Relaxed crystal structures

Cs2LiVI6 (P-3m1), relaxed in r2SCAN+rVV10:
{"group": "P-3m1", "cell": {"a": 8.049, "c": 6.826}, "sites": [["Cs", "2d", "1/3", "2/3", 0.2541], ["Li", "1a", 0, 0, 0], ["V", "1b", 0, 0, 0.5], ["I", "6i", 0.1633, 0.8367, 0.7354]]}

Cs3Fe2Cl9 (P-3m1), relaxed in r2SCAN+rVV10:
{"group": "P-3m1", "cell": {"a": 7.077, "c": 8.773}, "sites": [["Cs", "1a", 0, 0, 0], ["Cs", "2d", "1/3", "2/3", 0.6611], ["Fe", "2d", "1/3", "2/3", 0.1812], ["Cl", "3e", 0.5, 0, 0], ["Cl", "6i", 0.1745, 0.8255, 0.3155]]}

CsMn4As3 (P4/mmm), relaxed in r2SCAN+rVV10:
{"group": "P4/mmm", "cell": {"a": 4.202, "c": 10.486}, "sites": [["Cs", "1a", 0, 0, 0], ["Mn", "4i", 0, 0.5, 0.3523], ["As", "1b", 0, 0, 0.5], ["As", "2h", 0.5, 0.5, 0.2212]]}

CsMn4As3 (P-3m1), relaxed in r2SCAN+rVV10:
{"group": "P-3m1", "cell": {"a": 4.189, "c": 12.467}, "sites": [["Cs", "1a", 0, 0, 0], ["Mn", "2d", "1/3", "2/3", 0.422], ["Mn", "2c", 0, 0, 0.2879], ["As", "1b", 0, 0, 0.5], ["As", "2d", "1/3", "2/3", 0.2261]]}

Cs4Fe2O3S2 (P-3m1), relaxed in r2SCAN+rVV10:
{"group": "P-3m1", "cell": {"a": 5.986, "c": 9.393}, "sites": [["Cs", "2c", 0, 0, 0.1855], ["Cs", "2d", "1/3", "2/3", 0.675], ["Fe", "2d", "1/3", "2/3", 0.0673], ["O", "3e", 0.5, 0, 0], ["S", "2d", "1/3", "2/3", 0.3117]]}

Cs4Fe2O3Te2 (P-3m1), relaxed in r2SCAN+rVV10:
{"group": "P-3m1", "cell": {"a": 6.179, "c": 10.046}, "sites": [["Cs", "2c", 0, 0, 0.1751], ["Cs", "2d", "1/3", "2/3", 0.691], ["Fe", "2d", "1/3", "2/3", 0.052], ["O", "3e", 0.5, 0, 0], ["Te", "2d", "1/3", "2/3", 0.3179]]}

Cs4Fe2O3Se2 (P-3m1), relaxed in r2SCAN+rVV10:
{"group": "P-3m1", "cell": {"a": 6.051, "c": 9.66}, "sites": [["Cs", "2c", 0, 0, 0.1814], ["Cs", "2d", "1/3", "2/3", 0.6783], ["Fe", "2d", "1/3", "2/3", 0.0608], ["O", "3e", 0.5, 0, 0], ["Se", "2d", "1/3", "2/3", 0.3133]]}

Cs8Fe2O3Se4 (P-3m1), relaxed in r2SCAN+rVV10:
{"group": "P-3m1", "cell": {"a": 5.991, "c": 18.189}, "sites": [["Cs", "2c", 0, 0, 0.0939], ["Cs", "2d", "1/3", "2/3", 0.8215], ["Cs", "2c", 0, 0, 0.3128], ["Cs", "2d", "1/3", "2/3", 0.4288], ["Fe", "2d", "1/3", "2/3", 0.0338], ["O", "3e", 0.5, 0, 0], ["Se", "2d", "1/3", "2/3", 0.1693], ["Se", "2d", "1/3", "2/3", 0.6265]]}

Cs2Se (Fm-3m), relaxed in r2SCAN+rVV10:
{"group": "Fm-3m", "cell": {"a": 8.349}, "sites": [["Cs", "8c", 0.25, 0.25, 0.25], ["Se", "4a", 0, 0, 0]]}

Cs8Fe2O3Te4 (P-3m1), relaxed in r2SCAN+rVV10:
{"group": "P-3m1", "cell": {"a": 6.161, "c": 19.466}, "sites": [["Cs", "2c", 0, 0, 0.0885], ["Cs", "2d", "1/3", "2/3", 0.8265], ["Cs", "2c", 0, 0, 0.301], ["Cs", "2d", "1/3", "2/3", 0.4335], ["Fe", "2d", "1/3", "2/3", 0.0265], ["O", "3e", 0.5, 0, 0], ["Te", "2d", "1/3", "2/3", 0.1658], ["Te", "2d", "1/3", "2/3", 0.6316]]}

Cs4Fe2O3Te2 (P-3m1), relaxed in HSE06:
{"group": "P-3m1", "cell": {"a": 6.103, "c": 11.713}, "sites": [["Cs", "2c", 0, 0, 0.1533], ["Cs", "2d", "1/3", "2/3", 0.6159], ["Fe", "2d", "1/3", "2/3", 0.0425], ["O", "3e", 0.5, 0, 0], ["Te", "2d", "1/3", "2/3", 0.2823]]}

Cs10Fe2O3Te5 (P-3m1), relaxed in r2SCAN+rVV10:
{"group": "P-3m1", "cell": {"a": 6.104, "c": 27.228}, "sites": [["Cs", "2c", 0, 0, 0.0645], ["Cs", "2d", "1/3", "2/3", 0.8384], ["Cs", "2d", "1/3", "2/3", 0.2572], ["Cs", "2c", 0, 0, 0.3579], ["Cs", "2d", "1/3", "2/3", 0.5513], ["Fe", "2d", "1/3", "2/3", 0.018], ["O", "3e", 0.5, 0, 0], ["Te", "2d", "1/3", "2/3", 0.1192], ["Te", "2d", "1/3", "2/3", 0.6935], ["Te", "1b", 0, 0, 0.5]]}

Cs6Fe4O7Se2 (P-3m1), relaxed in r2SCAN+rVV10:
{"group": "P-3m1", "cell": {"a": 6.031, "c": 13.798}, "sites": [["Cs", "2d", "1/3", "2/3", 0.9547], ["Cs", "2d", "1/3", "2/3", 0.6885], ["Cs", "2c", 0, 0, 0.3706], ["Fe", "2c", 0, 0, 0.1318], ["Fe", "2d", "1/3", "2/3", 0.2212], ["O", "1a", 0, 0, 0], ["O", "6i", 0.1675, 0.8325, 0.1751], ["Se", "2d", "1/3", "2/3", 0.3971]]}

Cs6Fe4O7Te2 (P-3m1), relaxed in r2SCAN+rVV10:
{"group": "P-3m1", "cell": {"a": 6.095, "c": 14.082}, "sites": [["Cs", "2d", "1/3", "2/3", 0.9617], ["Cs", "2d", "1/3", "2/3", 0.7044], ["Cs", "2c", 0, 0, 0.3675], ["Fe", "2c", 0, 0, 0.1295], ["Fe", "2d", "1/3", "2/3", 0.2133], ["O", "1a", 0, 0, 0], ["O", "6i", 0.1678, 0.8322, 0.17], ["Te", "2d", "1/3", "2/3", 0.4015]]}

Cs10Fe2O3Se5 (P-3m1), relaxed in r2SCAN+rVV10:
{"group": "P-3m1", "cell": {"a": 5.988, "c": 24.443}, "sites": [["Cs", "2c", 0, 0, 0.0715], ["Cs", "2d", "1/3", "2/3", 0.8472], ["Cs", "2d", "1/3", "2/3", 0.266], ["Cs", "2c", 0, 0, 0.353], ["Cs", "2d", "1/3", "2/3", 0.5468], ["Fe", "2d", "1/3", "2/3", 0.0237], ["O", "3e", 0.5, 0, 0], ["Se", "2d", "1/3", "2/3", 0.1249], ["Se", "2d", "1/3", "2/3", 0.6937], ["Se", "1b", 0, 0, 0.5]]}
